Relaxed structures: I41/amd Sn(100) on Pm-3m TbZn(111)

7 cells of Sn(100) on 6 of TbZn(111), with [012] along [1-21]; the film is strained by +3.1% and −2.6% in the plane and +0.5% along its normal. The learned potential PET-MAD placed the film on the substrate, for up to three pairs of terminations. DFT then relaxed up to 6 Å on each side of the interface, with the rest of the substrate held and the rest of the film rigid, and the same atoms of each slab alone.

The interface (Sn56Tb36Zn36), relaxed in r2SCAN+rVV10:
128
Lattice="0 8.6865 0 -15.0454 0 0 0 0 35.84" pbc="T T F"
Zn -10.03 2.895 6.979
Zn -5.015 2.895 6.979
Zn 0 2.895 6.979
Zn -12.537 7.238 6.979
Zn -7.522 7.238 6.979
Zn -2.507 7.238 6.979
Tb -12.537 1.445 7.63
Tb -7.522 1.445 7.63
Tb -2.507 1.445 7.63
Tb -10.029 5.789 7.63
Tb -5.014 5.789 7.63
Tb 0.001 5.789 7.63
Zn -12.54 4.341 8.557
Zn -7.525 4.341 8.557
Zn -2.509 4.341 8.557
Zn -10.032 8.684 8.557
Zn -5.017 8.684 8.557
Zn -0.002 8.684 8.557
Tb -10.031 2.893 9.729
Tb -5.016 2.893 9.729
Tb -0.001 2.893 9.729
Tb -12.539 7.236 9.729
Tb -7.524 7.236 9.729
Tb -2.508 7.236 9.729
Zn -12.536 1.449 10.719
Zn -7.521 1.449 10.719
Zn -2.506 1.449 10.719
Zn -10.029 5.793 10.719
Zn -5.014 5.793 10.719
Zn 0.001 5.793 10.719
Tb -10.03 0 11.75
Tb -5.015 0 11.75
Tb 0 0 11.75
Tb -12.538 4.343 11.75
Tb -7.523 4.343 11.75
Tb -2.508 4.343 11.75
Zn -4.98 2.968 12.746
Zn -12.491 7.25 12.735
Zn -7.528 7.186 12.711
Zn -10.054 2.915 12.781
Zn -0.025 2.877 12.784
Zn -2.509 7.231 12.757
Tb -12.531 1.433 13.71
Tb -7.482 1.421 13.717
Tb -2.539 1.43 13.659
Tb -15.026 5.807 13.732
Tb -10.045 5.77 13.711
Tb -4.98 5.867 13.8
Zn -2.514 4.275 14.749
Zn -12.336 4.229 14.809
Zn -7.608 4.438 14.848
Zn -10.166 8.563 14.829
Zn -0.011 0.184 14.864
Zn -4.903 0.025 15.13
Tb -5.112 3.019 15.726
Tb -12.675 7.138 15.737
Tb -7.55 7.322 15.71
Tb -9.853 2.647 15.767
Tb -14.94 3.066 15.76
Tb -2.399 7.242 15.827
Zn -2.492 1.601 16.445
Zn -12.517 1.336 16.621
Zn -9.89 5.536 16.585
Zn -5.039 6.136 16.822
Zn -0.004 5.836 16.944
Zn -7.379 1.379 16.966
Tb -2.766 4.181 17.846
Tb -0.225 0.562 18.032
Tb -12.207 4.088 17.956
Tb -10.249 8.113 18.01
Tb -7.277 4.49 18.201
Tb -4.409 0.522 18.319
Sn -7.141 7.688 18.71
Sn -13.21 6.877 18.849
Sn -9.476 2.413 18.897
Sn -1.804 6.832 18.995
Sn -15.043 3.841 19.058
Sn -12.59 1.143 19.544
Sn -4.564 6.375 19.847
Sn -10.226 5.344 19.98
Sn -4.645 3.384 20.116
Sn -6.942 1.595 20.176
Sn -1.98 1.858 20.324
Sn -10.088 0.078 21.006
Sn -14.94 7.949 21.076
Sn -12.689 3.648 21.234
Sn -7.433 5.557 21.164
Sn -3.218 0.54 22.927
Sn -1.234 3.231 22.881
Sn -5.151 6.678 22.914
Sn -6.212 1.117 23.012
Sn -4.202 3.788 23.041
Sn -10.397 5.338 23.03
Sn -14.111 5.579 22.976
Sn -2.049 6.295 22.996
Sn -10.53 2.148 23.081
Sn -8.281 7.649 23.09
Sn -12.085 7.842 23.09
Sn -7.864 3.556 23.268
Sn -14.227 1.176 23.495
Sn -3.098 0.751 26.012
Sn -6.626 1.022 26.012
Sn -9.546 1.992 26.012
Sn -13.074 2.263 26.012
Sn -0.949 3.233 26.012
Sn -4.477 3.504 26.012
Sn -7.397 4.474 26.012
Sn -10.925 4.745 26.012
Sn -13.845 5.715 26.012
Sn -2.328 5.986 26.012
Sn -5.247 6.956 26.012
Sn -8.776 7.227 26.012
Sn -11.695 8.197 26.012
Sn -0.178 8.468 26.012
Sn -14.986 0.061 28.961
Sn -3.339 0.478 28.963
Sn -6.389 1.302 28.961
Sn -9.787 1.719 28.963
Sn -12.837 2.543 28.961
Sn -1.19 2.96 28.963
Sn -4.239 3.784 28.961
Sn -7.638 4.201 28.963
Sn -10.687 5.025 28.961
Sn -14.086 5.442 28.963
Sn -2.09 6.266 28.961
Sn -5.489 6.683 28.963
Sn -8.538 7.507 28.961
Sn -11.937 7.924 28.963

The strained slab of I41/amd Sn(100) alone (Sn56), relaxed in r2SCAN+rVV10:
56
Lattice="0 8.6865 0 -15.0454 0 0 0 0 22.4" pbc="T T F"
Sn -3.095 0.676 6.723
Sn -6.446 1.163 6.722
Sn -9.542 1.917 6.723
Sn -12.894 2.404 6.722
Sn -0.945 3.158 6.723
Sn -4.296 3.645 6.722
Sn -7.393 4.399 6.722
Sn -10.745 4.886 6.722
Sn -13.841 5.64 6.723
Sn -2.147 6.127 6.722
Sn -5.244 6.881 6.722
Sn -8.596 7.368 6.722
Sn -11.693 8.122 6.723
Sn -15.044 8.609 6.722
Sn -14.841 0.129 9.691
Sn -3.299 0.466 9.692
Sn -6.243 1.37 9.691
Sn -9.746 1.707 9.692
Sn -12.691 2.611 9.691
Sn -1.15 2.947 9.692
Sn -4.095 3.852 9.691
Sn -7.597 4.188 9.692
Sn -10.542 5.093 9.691
Sn -14.045 5.429 9.692
Sn -1.944 6.334 9.691
Sn -5.448 6.671 9.691
Sn -8.393 7.574 9.691
Sn -11.897 7.911 9.692
Sn -3.004 0.78 12.676
Sn -6.533 1.052 12.676
Sn -9.453 2.021 12.676
Sn -12.981 2.292 12.676
Sn -0.855 3.262 12.676
Sn -4.383 3.533 12.676
Sn -7.303 4.503 12.676
Sn -10.831 4.774 12.676
Sn -13.751 5.744 12.676
Sn -2.234 6.015 12.676
Sn -5.154 6.985 12.676
Sn -8.682 7.256 12.676
Sn -11.602 8.226 12.676
Sn -0.085 8.497 12.676
Sn -14.892 0.09 15.625
Sn -3.246 0.507 15.627
Sn -6.295 1.331 15.625
Sn -9.694 1.748 15.627
Sn -12.743 2.572 15.625
Sn -1.096 2.989 15.627
Sn -4.146 3.813 15.625
Sn -7.544 4.23 15.627
Sn -10.594 5.054 15.625
Sn -13.992 5.471 15.627
Sn -1.996 6.295 15.625
Sn -5.395 6.712 15.627
Sn -8.444 7.536 15.625
Sn -11.843 7.953 15.627

The interface (Sn56Tb36Zn36), relaxed in r2SCAN+rVV10:
128
Lattice="0 8.6865 0 -15.0454 0 0 0 0 35.84" pbc="T T F"
Tb -12.541 4.341 6.971
Tb -7.526 4.341 6.971
Tb -2.511 4.341 6.971
Tb -10.033 8.684 6.971
Tb -5.018 8.684 6.971
Tb -0.003 8.684 6.971
Zn -10.031 2.892 7.859
Zn -5.016 2.892 7.859
Zn -0.001 2.892 7.859
Zn -12.539 7.236 7.859
Zn -7.524 7.236 7.859
Zn -2.508 7.236 7.859
Tb -12.536 1.445 8.91
Tb -7.52 1.445 8.91
Tb -2.505 1.445 8.91
Tb -15.043 5.789 8.91
Tb -10.028 5.789 8.91
Tb -5.013 5.789 8.91
Zn -15.043 0.001 9.934
Zn -10.028 0.001 9.934
Zn -5.013 0.001 9.934
Zn -12.535 4.344 9.934
Zn -7.52 4.344 9.934
Zn -2.505 4.344 9.934
Tb -10.031 2.893 10.985
Tb -5.016 2.893 10.985
Tb -0.001 2.893 10.985
Tb -12.539 7.237 10.985
Tb -7.524 7.237 10.985
Tb -2.509 7.237 10.985
Zn -12.538 1.448 11.995
Zn -7.523 1.448 11.995
Zn -2.508 1.448 11.995
Zn -10.03 5.791 11.995
Zn -5.015 5.791 11.995
Zn 0 5.791 11.995
Tb -5.019 0.001 12.856
Tb -12.545 4.341 12.856
Tb -0.002 0.001 13.047
Tb -7.524 4.34 13.043
Tb -2.51 4.343 12.969
Tb -10.033 8.685 12.966
Zn -5.089 2.727 14.132
Zn -14.873 2.932 14.125
Zn -10.147 3.041 14.108
Zn -12.607 7.071 14.13
Zn -7.343 7.272 14.117
Zn -2.626 7.385 14.114
Tb -12.439 1.271 14.992
Tb -7.736 1.45 14.992
Tb -2.406 1.621 15.001
Tb -4.914 5.617 14.994
Tb -0.215 5.804 15
Tb -9.925 5.964 14.991
Zn -5.022 0.005 15.642
Zn -12.541 4.349 15.64
Zn -15.037 0.017 16.218
Zn -7.509 4.349 16.211
Zn -2.517 4.351 16.508
Zn -10.042 8.683 16.504
Tb -5.163 2.414 17.315
Tb -14.546 3.022 17.306
Tb -10.373 3.267 17.3
Tb -12.694 6.755 17.308
Tb -7.03 7.352 17.298
Tb -2.863 7.614 17.325
Zn -12.381 0.938 17.832
Zn -8.042 1.564 17.837
Zn -2.143 1.881 17.844
Zn -4.879 5.284 17.839
Zn -0.545 5.905 17.846
Zn -9.689 6.219 17.828
Sn -0.008 0.014 19.177
Sn -7.539 4.361 19.159
Sn -3.353 0.694 19.982
Sn -6.443 1.126 19.986
Sn -9.735 1.753 20.032
Sn -12.795 2.601 19.963
Sn -1.107 3.256 20.042
Sn -4.145 3.712 20.031
Sn -10.89 5.018 19.965
Sn -13.957 5.486 19.974
Sn -5.266 6.955 19.974
Sn -8.63 7.58 20.023
Sn -11.649 8.066 20.034
Sn -2.223 6.091 20.064
Sn -14.943 0.152 22.617
Sn -7.605 4.235 22.592
Sn -3.324 0.476 22.905
Sn -6.324 1.484 22.899
Sn -9.75 1.747 22.931
Sn -12.765 2.608 22.897
Sn -1.245 2.849 22.918
Sn -4.235 3.911 22.92
Sn -10.533 5.141 22.88
Sn -14.078 5.428 22.895
Sn -1.9 6.451 22.919
Sn -5.576 6.648 22.883
Sn -8.473 7.572 22.915
Sn -12.071 7.907 22.909
Sn -3.069 0.802 25.898
Sn -6.598 1.073 25.897
Sn -9.517 2.043 25.898
Sn -13.046 2.314 25.897
Sn -0.92 3.284 25.898
Sn -4.448 3.555 25.897
Sn -7.368 4.524 25.898
Sn -10.896 4.796 25.897
Sn -13.816 5.765 25.898
Sn -2.299 6.037 25.897
Sn -5.219 7.006 25.898
Sn -8.747 7.278 25.897
Sn -11.667 8.247 25.898
Sn -0.149 8.518 25.897
Sn -14.957 0.112 28.846
Sn -3.311 0.529 28.849
Sn -6.36 1.353 28.846
Sn -9.758 1.77 28.849
Sn -12.808 2.594 28.846
Sn -1.161 3.011 28.849
Sn -4.211 3.835 28.846
Sn -7.609 4.252 28.849
Sn -10.659 5.076 28.846
Sn -14.057 5.492 28.849
Sn -2.061 6.316 28.846
Sn -5.46 6.733 28.849
Sn -8.509 7.558 28.846
Sn -11.908 7.974 28.849
